Relaxed structures: amorphous Si48H27B16N9 at 2.027 g/cm³

A learned potential made each cell by melting and quenching, and DFT then relaxed it at 0 K.

A cell of the glass, at a fixed density (B20H33N11Si59), relaxed in r2SCAN+rVV10:
123
Lattice="11.9068 0 0 0 11.9068 0 0 0 11.9068" pbc="T T T"
Si 3.275 5.697 0.135
Si 5.906 9.96 0.413
Si 7.304 1.547 0.61
Si 10.286 4.953 0.69
Si 1.624 7.315 0.692
Si 8.837 8.176 0.818
Si 3.375 1.844 1.106
Si 2.183 9.668 1.123
Si 0.299 3.663 1.166
Si 11.072 0.295 1.612
Si 8.335 4.128 1.648
B 4.424 5.417 1.716
Si 6.507 5.673 1.667
Si 11.862 10.036 1.752
Si 8.719 0.197 2.016
Si 5.495 2.201 2.014
Si 0.078 6.027 2.017
Si 4.329 9.572 2.041
Si 7.729 9.914 1.957
Si 4.667 7.299 2.477
Si 0.507 1.85 2.672
B 5.168 4.128 2.693
H 2.467 4.81 2.725
Si 9.966 7.293 2.656
B 2.462 1.506 2.856
N 6.347 6.919 2.874
B 3.577 4.74 3.166
H 2.717 0.396 3.274
H 5.897 4.449 3.602
N 7.118 9.396 3.558
Si 11.425 8.844 3.68
Si 6 0.764 3.85
Si 8.898 3.234 3.818
Si 5.638 10.323 3.917
N 8.872 6.941 3.981
Si 7.3 7.717 4.015
Si 8.281 0.958 4.244
Si 3.136 2.92 4.156
Si 11.175 2.95 4.212
Si 0.15 5.079 4.154
Si 3.322 7.093 4.338
H 3.545 5.416 4.384
H 1.54 5.325 4.54
H 10.555 9.624 4.608
Si 1.547 8.548 4.778
H 1.176 11.22 4.941
H 4.254 2.624 5.073
H 2.064 3.346 5.104
H 5.418 1.133 5.162
N 8.62 4.41 5.169
Si 9.411 5.975 5.332
N 11.135 5.894 5.394
N 4.889 9.777 5.416
H 8.01 10.653 5.448
H 11.226 2.563 5.648
N 6.563 7.504 5.606
Si 4.912 8.068 5.736
B 1.695 10.409 5.668
B 8.61 11.63 5.845
H 9.78 11.388 6.011
H 7.325 2.826 6.131
Si 3.588 10.694 6.221
H 4.022 0.212 6.273
B 7.996 3.803 6.286
H 1.172 5.505 6.516
B 0.053 5.931 6.585
H 3.719 4.752 6.722
H 11.604 9.08 6.739
B 0.868 9.34 6.669
N 8.976 6.786 6.766
H 11.541 0.368 6.903
Si 7.427 7.402 7.079
H 4.456 7.838 7.125
H 8.148 4.246 7.386
Si 7.81 0.262 7.622
H 11.587 2.332 7.569
H 6.739 1.304 7.725
B 11.457 1.148 7.809
B 4.066 5.067 7.832
H 7.632 8.656 7.809
N 11.53 6.368 7.859
Si 2.1 8.486 7.917
B 5.513 5.714 8.025
Si 9.963 6.96 8.154
N 6.72 6.238 8.294
H 5.62 8.464 8.387
H 3.687 1.482 8.486
H 4.138 4.115 8.595
H 9.954 8.362 8.611
Si 3.79 10.156 8.604
Si 2.861 6.4 8.757
Si 9.714 0.944 8.878
H 1.807 3.537 8.914
H 11.339 10.284 9.004
Si 1.028 0.946 9.117
Si 0.534 6.053 9.342
B 5.432 9.219 9.295
Si 6.949 10.689 9.314
N 9.316 5.943 9.414
B 3.016 1.357 9.472
H 7.348 3.998 9.493
B 1.91 2.714 9.78
Si 7.658 5.789 9.764
B 2.687 11.482 9.763
H 8.138 9.981 9.915
Si 10.633 11.012 10.108
Si 10.514 4.923 10.241
Si 2.258 9.223 10.348
Si 9.809 2.681 10.457
Si 3.902 7.517 10.596
Si 0.336 7.914 10.728
B 7.146 3.979 10.759
Si 0.209 2.374 10.948
B 5.719 8.491 10.883
H 5.964 4.081 10.979
Si 6.131 0.036 11.122
Si 3.832 0.459 11.195
Si 0.408 0.072 11.449
B 2.18 10.982 11.39
Si 2.37 3.515 11.628
B 8.273 3.161 11.708
Si 6.98 7.079 11.652
Si 10.619 9.269 11.725

A cell of the glass, at a fixed density (B20H33N11Si59), relaxed in r2SCAN+rVV10:
123
Lattice="11.9068 0 0 0 11.9068 0 0 0 11.9068" pbc="T T T"
H 7.288 6.517 0.103
Si 7.166 3.164 0.382
Si 3.473 7.519 0.366
Si 9.554 3.051 0.547
Si 6.026 1.16 0.558
Si 1.302 6.627 0.648
Si 10.858 1.124 0.839
Si 6.754 9.728 0.815
Si 1.464 10.691 0.787
H 5.329 10.245 0.893
Si 3.75 1.806 1.016
Si 9.588 11.041 1.04
Si 9.764 6.579 1.178
H 6.623 8.281 1.152
Si 0.5 4.022 1.437
H 8.506 7.235 1.61
Si 6.023 4.742 1.676
Si 11.464 9.96 1.967
Si 11.588 7.656 2.102
B 7.836 10.852 2.077
B 6.997 0.48 2.182
Si 3.902 3.836 2.215
Si 10.132 4.545 2.245
Si 2.418 0.311 2.297
Si 2.135 5.375 2.478
Si 4.19 7.896 2.538
H 5.341 6.953 2.642
H 7.626 1.351 2.726
Si 0.305 1.289 2.885
H 5.938 0.315 2.955
N 6.999 5.216 3.024
B 6.514 11.026 3.284
H 7.931 3.208 3.442
H 6.91 6.167 3.367
Si 4.909 9.757 3.641
B 7.842 4.354 3.767
Si 11.857 5.026 3.778
H 8.562 8.844 3.925
Si 8.524 10.327 3.891
Si 11.415 11.185 3.985
B 11.483 7.037 4.1
Si 2.773 7.024 4.157
H 10.295 7.105 4.336
Si 3.22 11.259 4.293
Si 3.247 3.355 4.394
Si 0.915 2.997 4.484
H 7.706 6.894 4.612
N 7.123 11.026 4.656
H 6.756 1.979 4.751
H 8.341 4.747 4.783
N 9.841 10.995 4.803
H 3.389 4.68 5.057
Si 0.969 8.103 5.243
Si 1.219 10.574 5.411
B 5.864 1.775 5.526
B 4.23 2.133 5.513
B 7.429 7.665 5.472
B 4.325 0.461 5.557
Si 5.603 8.545 5.575
H 9.141 2.428 5.81
H 9.416 7.708 5.997
Si 6.651 11.844 6.031
Si 3.949 6.994 6.228
N 8.499 7.989 6.349
Si 9.581 11.274 6.524
H 5.758 9.588 6.625
H 4.658 5.785 6.735
Si 0.812 2.713 6.837
B 5.21 2.708 6.836
H 10.161 5.643 6.765
N 10.636 0.604 6.982
N 8.018 11.901 7.046
Si 0.481 0.346 7.124
B 4.035 1.406 7.094
Si 9.849 2.13 7.079
B 4.849 11.766 7.067
H 5.447 3.823 7.174
H 3.143 4.141 7.263
N 11.111 3.24 7.379
H 7.899 4.651 7.393
Si 1.958 7.596 7.409
B 8.536 8.991 7.358
B 5.737 1.289 7.503
N 9.711 9.855 7.479
H 3.102 1.327 7.831
B 2.077 3.941 7.759
Si 10.91 4.901 7.811
H 11.325 7.608 8.007
H 7.578 9.151 8.059
Si 7.468 1.008 8.425
N 8.658 2.302 8.384
Si 1.106 5.634 8.416
Si 4.233 10.404 8.35
Si 8.253 3.97 8.662
H 5.152 9.287 8.677
Si 2.157 9.467 8.953
Si 10.539 9.719 9.011
Si 0.489 11.113 9.136
N 9.717 4.883 9.204
B 10.993 7.786 9.16
H 5.92 6.9 9.462
H 8.081 7.017 9.484
Si 2.311 3.481 9.706
Si 9.489 6.715 9.814
H 11.867 7.706 9.999
Si 4.307 4.532 10.153
B 5.664 6.044 10.243
H 6.587 9.085 10.208
Si 6.587 4.174 10.26
Si 4.127 11.515 10.431
Si 6.54 11.816 10.465
Si 0.849 5.039 10.768
B 7.193 9.967 10.751
Si 2.684 1.463 10.866
Si 10.421 4.578 10.915
Si 9.14 9.872 10.955
Si 0.633 0.38 11.19
Si 2.945 9.553 11.221
N 9.713 6.086 11.421
H 9.489 8.518 11.519
B 4.645 6.023 11.601
H 4.099 4.844 11.796
B 6.377 5.797 11.792

A cell of the glass, at a fixed density (B19H34N11Si59), relaxed in r2SCAN+rVV10:
123
Lattice="11.8878 0 0 0 11.8878 0 0 0 11.8878" pbc="T T T"
H 3.468 0.38 0.006
N 11.317 3.264 0.008
H 1.568 7.146 0.001
B 5.639 4.462 0.058
H 8.668 1.986 0.166
Si 4.374 8.978 0.357
H 10.749 2.603 0.532
Si 6.736 10.964 0.522
H 6.765 1.637 0.595
B 0.431 4.033 0.636
Si 4.663 2.784 0.681
H 2.974 9.318 0.74
H 11.788 0.624 0.857
N 7.558 9.467 0.992
H 3.31 3.234 1.154
H 10.372 5.532 1.157
H 10.58 9.103 1.201
H 2.404 5.597 1.35
Si 6.131 5.433 1.741
H 2.074 0.711 1.836
H 6.43 11.68 1.753
H 5.165 2.109 1.926
N 0.918 4.018 2.022
H 7.579 5.574 2.117
Si 5.244 7.6 2.15
Si 0.627 0.788 2.17
H 8.101 1.009 2.166
B 1.975 4.954 2.269
B 10.776 9.085 2.389
H 1.444 8.247 2.559
Si 6.988 9.024 2.587
H 3.768 10.955 2.626
H 10.901 6.512 2.794
H 9.263 11.138 2.997
H 8.4 8.14 3.098
H 9.38 4.189 3.152
B 0.489 8.6 3.182
Si 0.053 10.63 3.176
Si 0.416 2.899 3.33
B 10.935 7.573 3.318
Si 7.537 0.96 3.533
B 9.526 8.615 3.508
B 9.954 10.297 3.478
Si 5.194 4.664 3.756
Si 2.873 5.406 4.015
Si 6.51 10.773 4.109
Si 4.114 11.043 4.081
Si 10.169 3.541 4.243
Si 4.166 7.343 4.279
Si 5.909 2.478 4.365
B 0.067 7.845 4.755
B 0.655 9.518 4.79
Si 3.99 1.334 4.938
B 10.181 7.828 4.923
B 9.593 9.503 5.027
B 10.997 10.57 4.968
Si 9.111 1.634 5.092
Si 1.959 2.545 5.118
H 0.741 6.968 5.2
H 9.553 6.958 5.433
Si 2.546 9.937 5.483
Si 6.032 5.815 5.657
B 11.145 9.028 5.833
Si 7.769 9.855 5.835
Si 10.711 0.28 6.105
Si 2.254 4.626 6.189
Si 7.268 2.407 6.291
Si 9.947 4.583 6.363
Si 6.715 7.889 6.46
Si 0.81 1.3 6.72
Si 3.622 8.221 6.726
H 10.789 5.737 6.769
Si 7.628 4.593 6.934
Si 4.078 5.834 6.995
N 5.255 8.615 7.142
H 10.417 3.431 7.172
Si 4.255 0.996 7.293
Si 2.317 11.5 7.261
H 10.122 11.617 7.362
Si 11.315 9.04 7.863
Si 6.528 1.005 8.021
Si 7.477 10.727 8.023
H 9.861 1.77 8.08
Si 4.327 3.267 8.057
Si 1.05 4.93 8.363
Si 7.852 7.52 8.584
Si 5.954 9.017 8.715
Si 2.415 8.481 8.847
Si 0.507 7.155 8.862
Si 9.234 9.396 8.895
Si 1.092 10.403 8.904
Si 0.76 2.041 8.951
Si 6.398 4.368 8.963
N 0.083 3.674 9.121
Si 4.655 5.886 9.289
Si 9.453 1.864 9.502
Si 2.901 4.479 9.694
Si 2.964 2.214 9.858
Si 7.205 2.266 9.921
Si 4.337 8.055 10.104
Si 11.769 0.204 10.228
N 10.004 0.308 10.205
Si 10.684 3.678 10.29
Si 8.307 5.915 10.306
H 3.559 10.985 10.269
N 9.938 5.233 10.422
N 9.208 9.82 10.649
H 4.999 0.631 10.663
B 9.021 11.3 10.797
B 7.047 4.368 10.959
B 4.295 11.429 11.103
Si 0.332 7.539 11.164
B 4.078 1.323 11.274
H 0.128 9.001 11.36
N 7.853 11.798 11.445
H 8.013 3.838 11.45
H 4.725 5.165 11.554
N 8.798 7.112 11.625
B 7.65 1.404 11.7
Si 8.561 8.744 11.75
H 0.952 4.849 11.808
Si 10.355 6.276 11.772
N 5.165 10.521 11.839

A cell of the glass, at a fixed density (B20H33N11Si59), relaxed in r2SCAN+rVV10:
123
Lattice="11.9068 0 0 0 11.9068 0 0 0 11.9068" pbc="T T T"
Si 10.304 6.776 0.031
Si 3.311 11.618 0.063
Si 4.361 9.544 0.257
H 10.432 0.536 0.463
Si 2.949 4.899 0.472
Si 5.27 5.195 0.461
H 0.068 2.36 0.603
H 10.118 3.601 0.643
Si 7.632 11.472 0.759
H 0.892 0.583 0.878
Si 6.172 3.026 0.999
Si 2.652 2.687 1.141
Si 1.596 8.797 1.183
B 0.852 1.717 1.27
N 3.31 8.547 1.27
Si 10.288 4.876 1.39
N 5.404 6.614 1.559
H 1.286 10.187 1.609
Si 9.779 11.753 1.598
Si 6.175 9.915 1.662
N 0.092 4.921 1.828
N 2.684 5.941 1.85
H 0.472 3.981 1.915
Si 6.822 7.655 1.884
Si 10.797 8.08 1.942
Si 3.848 7.158 2.137
N 0.639 7.729 2.131
H 8.866 9.43 2.092
B 10.023 9.846 2.133
Si 1.094 6.108 2.488
Si 3.22 11.896 2.521
H 6.475 1.053 2.734
B 6.071 2.197 2.807
H 7.952 5.246 2.82
Si 4.023 2.206 2.952
B 9.143 5.057 3.018
Si 11.885 1.606 3.06
B 10.14 0.584 3.477
H 6.744 2.878 3.537
Si 4.941 10.615 3.488
H 9.344 4.091 3.708
Si 9.773 6.896 3.721
H 5.538 4.763 3.763
H 11.792 2.836 3.89
N 3.713 7.457 3.87
H 9.283 1.14 4.094
Si 10.189 10.339 4.073
N 1.382 5.793 4.185
Si 7.661 7.846 4.227
Si 1.688 0.033 4.355
B 11.482 0.094 4.472
Si 2.892 6.3 4.803
Si 4.161 8.858 4.855
H 11.633 4.446 4.988
Si 2.974 1.99 5.057
B 0.847 4.808 5.058
Si 7.977 10.187 5.095
Si 5.388 4.56 5.23
Si 6.032 11.708 5.22
Si 10.929 8.244 5.288
H 11.341 0.485 5.586
H 9.736 4.038 5.612
N 3.699 5.028 5.552
Si 5.301 2.105 5.715
Si 2.527 10.283 5.876
Si 6.784 6.421 6.032
H 2.193 7.255 6.074
Si 2.349 3.991 6.189
H 9.147 1.164 6.304
Si 1.098 8.477 6.444
H 0.145 2.223 6.531
B 9.845 3.638 6.719
Si 5.024 7.741 6.924
H 0.347 11.669 6.983
B 9.489 1.954 7.124
Si 4.285 11.398 7.135
H 7.302 3.375 7.225
B 11.172 2.585 7.254
Si 8.77 10.121 7.284
H 9.84 11.152 7.312
Si 9.896 8.147 7.386
H 11.856 5.112 7.544
B 8.405 3.244 7.672
Si 8.474 6.361 7.723
B 11.075 4.253 7.856
Si 5.249 1.556 7.971
Si 5.527 9.713 7.996
B 9.378 4.628 8.103
Si 0.403 11.655 8.443
B 10.496 1.569 8.523
Si 2.707 4.415 8.516
Si 11.863 8.46 8.578
H 10.794 0.365 8.811
B 8.797 1.93 8.771
Si 3.934 6.446 8.804
B 11.498 2.935 8.982
Si 7.357 10.503 9.099
Si 7.141 0.905 9.202
N 0.202 10.107 9.155
B 8.757 3.585 9.387
H 2.513 1.408 9.503
H 0.678 2.804 9.464
Si 4.406 3.118 9.494
B 10.398 4.209 9.487
B 1.826 0.455 9.693
Si 7.435 6.501 9.801
B 10.044 2.516 9.926
Si 5.567 5.214 10.047
H 7.915 3.923 10.171
H 10.729 5 10.312
Si 2.101 5.828 10.303
Si 0.34 7.358 10.624
H 9.811 10.082 10.676
Si 0.675 10.3 10.823
N 1.98 11.486 10.787
H 4.713 8.832 10.889
H 10.112 2.089 11.031
Si 8.389 9.886 11.076
N 1.078 8.757 11.437
Si 6.712 1.354 11.469
Si 4.283 1.822 11.503
H 11.511 10.935 11.586
Si 8.153 7.642 11.725

A cell of the glass, at a fixed density (B20H33N11Si59), relaxed in r2SCAN+rVV10:
123
Lattice="11.9068 0 0 0 11.9068 0 0 0 11.9068" pbc="T T T"
Si 3.019 1.107 0.112
H 5.161 2.851 0.357
H 7.429 2.797 0.529
B 11.298 11.385 0.641
Si 1.272 4.173 0.804
B 4.669 1.917 0.93
H 5.454 1.017 1.172
B 0.918 10.571 1.237
Si 4.272 10.093 1.339
Si 10.854 7.376 1.511
Si 11.684 2.569 1.603
N 3.706 8.405 1.577
B 9.882 11.065 1.588
H 3.718 4.795 1.814
Si 7.865 2.547 1.911
H 6.443 10.812 2.035
Si 2.546 11.566 1.957
B 2.64 4.446 2.227
H 9.684 10.022 2.198
B 11.535 10.917 2.259
Si 9.801 3.668 2.359
H 6.598 8.525 2.353
N 5.619 10.344 2.4
H 6.634 6.878 2.519
Si 8.994 0.615 2.645
Si 0.366 8.908 2.57
Si 4.074 2.618 2.692
H 6.777 2.921 2.838
H 2.574 3.302 2.827
Si 2.531 7.975 2.778
N 6.974 7.754 2.902
Si 10.155 5.764 3.058
H 11.667 11.467 3.316
H 4.895 3.587 3.433
Si 10.8 1.878 3.617
H 8.149 0.001 3.708
Si 2.08 5.698 3.706
Si 3.374 0.76 4.039
Si 5.288 10.425 4.081
Si 3.313 9.216 4.543
N 4.957 0.114 4.618
Si 6.909 7.99 4.602
Si 11.834 5.37 4.697
Si 8.556 5.634 4.707
N 7.046 4.796 4.848
H 8.245 2.845 4.93
N 6.665 9.701 4.911
Si 0.115 8.977 5.011
B 7.164 3.355 5.058
B 5.848 5.507 5.272
N 5.687 6.962 5.31
N 8.299 7.259 5.287
N 6.057 2.563 5.49
N 4.74 4.678 5.679
H 9.44 4.902 5.657
B 7.544 10.514 5.712
Si 11.827 1.705 5.773
B 4.837 3.272 5.779
Si 3.178 5.466 5.768
Si 5.859 0.878 5.876
Si 4.134 7.545 5.885
Si 2.006 0.487 6.023
H 3.868 2.651 6.131
H 8.572 9.998 6.08
Si 11.366 7.099 6.171
N 7.312 11.876 6.176
Si 1.953 10.026 6.359
Si 0.016 3.881 6.788
Si 9.08 7.19 6.815
Si 11.352 10.121 6.909
H 5.092 0.871 7.146
Si 10.564 0.352 7.208
H 5.343 10.354 7.254
H 7.719 3.913 7.381
H 8.806 5.86 7.445
Si 8.194 0.242 7.709
Si 2.082 4.748 7.715
Si 3.555 8.716 7.804
H 6.11 2.76 7.98
B 6.963 3.554 8.241
H 6.424 5.913 8.174
H 5.958 8.722 8.236
B 5.262 9.749 8.299
Si 2.465 0.655 8.44
Si 11.839 7.356 8.439
Si 8.927 8.613 8.632
B 10.894 9.121 8.576
Si 2.193 7.003 8.791
Si 8.564 2.309 8.924
Si 3.012 2.967 9.023
Si 10.717 3.501 8.957
Si 0.097 0.548 9.068
B 6.295 5.13 9.061
Si 7.23 10.246 9.069
B 5.279 10.609 9.846
H 5.383 11.824 9.82
B 7.036 3.872 9.897
Si 4.774 4.232 9.89
Si 10.83 5.734 9.858
Si 11.485 10.353 10.029
B 11.812 2.249 10.124
Si 8.767 6.806 10.181
H 6.161 3.197 10.541
B 7.274 5.501 10.532
Si 3.208 11.188 10.499
H 7.96 4.32 10.738
Si 8.754 0.87 10.853
Si 1.673 2.743 10.918
H 6.815 8.797 11.034
B 6.474 9.971 11.04
Si 1.938 7.447 11.058
H 4.383 4.667 11.253
Si 1.406 9.787 11.283
B 4.686 9.792 11.269
Si 9.59 10.588 11.494
H 7.455 0.87 11.563
H 6.756 5.63 11.607
Si 10.926 1.338 11.685
H 5.067 6.827 11.782
Si 4.048 7.908 11.818
Si 0.208 6.079 11.863
Si 9.319 8.269 11.887
H 6.984 10.669 11.87

A cell of the glass, at a fixed density (B19H32N11Si58), relaxed in r2SCAN+rVV10:
120
Lattice="11.8294 0 0 0 11.8294 0 0 0 11.8294" pbc="T T T"
H 8.649 1.807 0.061
B 11.325 3.889 0.092
H 1.836 4.698 0.134
Si 2.835 10.265 0.116
H 4.844 1.201 0.22
B 6.022 1.336 0.265
B 0.738 5.105 0.252
Si 9.636 4.929 0.424
H 10.179 10.639 0.487
Si 5.926 10.406 0.587
B 11.254 7.703 0.742
N 6.835 0.119 0.76
N 9.738 11.484 0.84
H 11.308 8.883 0.905
Si 3.819 6.064 0.953
Si 2.609 1.965 1.32
B 0.467 6.514 1.409
H 3.464 0.785 1.64
Si 6.318 3.071 1.603
B 10.426 6.498 1.618
Si 5.795 7.142 1.674
Si 4.076 3.824 1.817
Si 11.495 4.684 1.977
B 6.68 0.961 2.063
Si 2.121 7.206 2.314
Si 2.798 9.508 2.333
Si 10.286 0.278 2.38
H 9.064 3.763 2.441
Si 5.148 9.28 2.463
H 5.659 0.702 2.649
Si 0.762 1.325 2.721
Si 7.204 6.152 3.235
Si 9.375 6.893 3.236
Si 7.811 3.825 3.282
Si 8.221 0.972 3.474
H 5.789 9.675 3.733
Si 1.604 11.029 3.739
Si 11.163 10.524 3.79
Si 0.223 3.336 3.875
Si 3.875 3.592 4.131
H 4.533 0.818 4.435
Si 1.952 6.82 4.648
Si 10.095 8.658 4.56
B 8.389 2.562 4.867
B 4.126 1.812 4.959
Si 1.969 4.5 5.016
Si 10.059 5.654 5.123
H 6.333 9.654 5.176
Si 10.291 3.373 5.419
Si 6.433 6.191 5.378
Si 7.227 11.801 5.524
Si 11.669 7.234 5.597
Si 11.113 0.052 5.665
H 0.37 1.087 5.653
Si 5.225 4.279 5.954
Si 3.261 8.275 6.014
Si 2.161 10.377 5.996
Si 6.758 2.364 6.128
Si 8.627 8.794 6.345
B 6.826 9.688 6.286
Si 9.132 0.919 6.407
Si 8.414 6.433 6.53
H 2.607 0.295 6.691
Si 5.455 7.871 6.661
Si 3.361 1.7 6.805
Si 2.105 3.683 7.229
H 4.841 10.67 7.33
H 2.48 7.934 7.383
N 1.2 9.99 7.364
Si 11.603 3.423 7.543
B 4.319 5.245 7.626
B 5.923 10.194 7.615
Si 11.502 10.853 7.711
Si 11.751 7.404 7.931
N 9.405 0.835 8.147
B 1.52 8.682 8.091
H 11.48 1.982 8.241
Si 10.014 9.044 8.178
N 3.11 4.78 8.259
H 6.419 6.107 8.305
B 5.277 6.539 8.255
Si 6.787 2.004 8.447
B 10.789 0.687 8.72
Si 8.761 5.701 8.688
Si 4.55 1.481 8.811
Si 11.053 5.303 8.869
B 8.25 0.708 8.999
N 6.196 10.04 9.023
H 3.596 10.142 9.006
H 2.111 8.718 9.126
H 4.446 0.104 9.305
Si 7.984 3.678 9.568
N 8.955 8.956 9.588
H 3.807 2.289 9.797
H 9.287 2.97 9.796
H 10.944 0.919 9.886
Si 4.676 9.637 9.873
H 4.952 4.171 10.011
Si 3.588 4.771 9.988
Si 7.655 10.024 9.992
Si 4.892 7.3 10.088
N 8.248 11.652 10.167
Si 8.808 7.354 10.358
H 2.649 3.812 10.586
H 1.033 7.254 10.699
B 11.261 5.268 10.871
N 3.767 6.209 10.995
H 6.518 1.881 11.15
H 2.291 9.148 11.126
N 4.501 10.436 11.433
H 6.648 5.571 11.527
B 0.292 6.708 11.453
B 10.308 6.738 11.547
Si 6.797 7.716 11.469
N 7.076 9.488 11.527
H 1.989 11.449 11.646
H 2.264 1.932 11.707
H 11.434 2.732 11.671
Si 7.418 4.305 11.742
Si 8.446 0.348 11.79
